Relaxed surfaces of Ba2H2Te (I4/mmm)

Miller indices refer to the conventional cell with roughly a = 4.4 Å, c = 14.1 Å. A slab's termination, or an adsorbate's site, needn't be the most stable one. Unless it was free, the lattice is the bulk crystal's, which may come from another functional.

A (001) slab with Ba2H2 beyond the crystal's formula (4 Ba, 4 H and 1 Te atoms, net moment 1.8 μB), relaxed in r2SCAN+rVV10:
9
Lattice="4.3845 0 0 0 4.3845 0 0 0 25.6624" pbc="T T F"
Ba 0 0 7.983
H 2.192 0 9.392
H 0 2.192 9.392
Ba 2.192 2.192 10.899
Te 0 0 12.831
Ba 2.192 2.192 14.763
H 2.192 0 16.271
H 0 2.192 16.271
Ba 0 0 17.679

A (001) slab (8 Ba, 8 H and 4 Te atoms), relaxed in r2SCAN+rVV10:
20
Lattice="6.2006 0 0 0 6.2006 0 0 0 29.553" pbc="T T F"
Te 0 0 8.572
Ba 3.1 0 9.949
Ba 0 3.1 9.949
H 1.654 1.654 11.365
H 4.547 1.654 11.365
H 1.654 4.547 11.365
H 4.547 4.547 11.365
Ba 0 0 12.701
Ba 3.1 3.1 12.967
Te 3.1 0 14.777
Te 0 3.1 14.777
Ba 3.1 3.1 16.586
Ba 0 0 16.852
H 1.654 1.654 18.188
H 4.547 1.654 18.188
H 1.654 4.547 18.188
H 4.547 4.547 18.188
Ba 3.1 0 19.604
Ba 0 3.1 19.604
Te 0 0 20.981

A (001) slab with Ba2Te2 beyond the crystal's formula (10 Ba, 8 H and 6 Te atoms), relaxed in r2SCAN+rVV10:
24
Lattice="4.3845 0 0 0 8.769 0 0 0 33.4436" pbc="T T F"
Ba 0 0 8.46
Te 2.192 2.07 9.919
Te 2.192 6.699 9.919
Ba 0 4.385 11.536
Ba 0 0 12.063
H 2.192 4.385 13.145
H 0 2.287 13.291
H 0 6.482 13.291
H 2.192 0 13.438
Ba 2.192 2.264 14.774
Ba 2.192 6.505 14.774
Te 0 0 16.722
Te 0 4.385 16.722
Ba 2.192 2.264 18.67
Ba 2.192 6.505 18.67
H 2.192 0 20.006
H 0 2.287 20.153
H 0 6.482 20.153
H 2.192 4.385 20.299
Ba 0 0 21.381
Ba 0 4.385 21.908
Te 2.192 2.07 23.524
Te 2.192 6.699 23.524
Ba 0 0 24.984

A (001) slab with Ba4H2 beyond the crystal's formula (8 Ba, 6 H and 2 Te atoms, net moment 2.2 μB), relaxed in r2SCAN+rVV10:
16
Lattice="6.2006 0 0 0 6.2006 0 0 0 25.6624" pbc="T T F"
Ba 3.156 3.156 7.959
Ba 6.145 6.145 7.959
H 4.65 1.55 9.411
H 1.55 4.65 9.411
H 4.65 4.65 9.457
Ba 6.18 3.121 10.914
Ba 3.121 6.18 10.914
Te 0 0 12.831
Te 3.1 3.1 12.831
Ba 3.079 0.021 14.749
Ba 0.021 3.079 14.749
H 1.55 1.55 16.206
H 4.65 1.55 16.252
H 1.55 4.65 16.252
Ba 0.055 0.055 17.703
Ba 3.045 3.045 17.703
